Relaxed surfaces of Hf2PoC (P63/mmc)

Miller indices refer to the conventional cell with roughly a = 3.5 Å, c = 13.6 Å. A slab's termination, or an adsorbate's site, needn't be the most stable one. Unless it was free, the lattice is the bulk crystal's, which may come from another functional.

A (0001) slab (4 C, 8 Hf and 4 Po atoms), relaxed in r2SCAN:
16
Lattice="3.5542 0 0 0 6.156 0 0 0 28.4679" pbc="T T F"
Po 1.777 0.933 7.446
Hf 0 2.033 9.712
Hf 1.777 5.178 9.767
C 0 0.045 10.842
C 1.777 3.063 10.848
Hf 1.777 1.042 12.007
Hf 0 4.112 11.974
Po 0 2.062 14.24
Po 1.777 5.14 14.228
Hf 1.777 1.034 16.493
Hf 0 4.12 16.461
C 1.777 3.123 17.626
C 0 6.141 17.62
Hf 0 2.1 18.701
Hf 1.777 5.111 18.756
Po 0 4.011 21.022

A (0001) slab (2 C, 4 Hf and 2 Po atoms), relaxed in r2SCAN with the first 3 atoms held:
8
Lattice="3.5542 0 0 -1.7771 3.078 0 0 0 26.223" pbc="T T F"
C 0 0 10.867
Hf 1.777 1.026 11.989
Po 0 2.052 14.234
Po 1.777 1.026 7.441
Hf 0 2.052 9.699
Hf 1.777 1.026 16.472
C 0 0 17.627
Hf 0 2.052 18.736
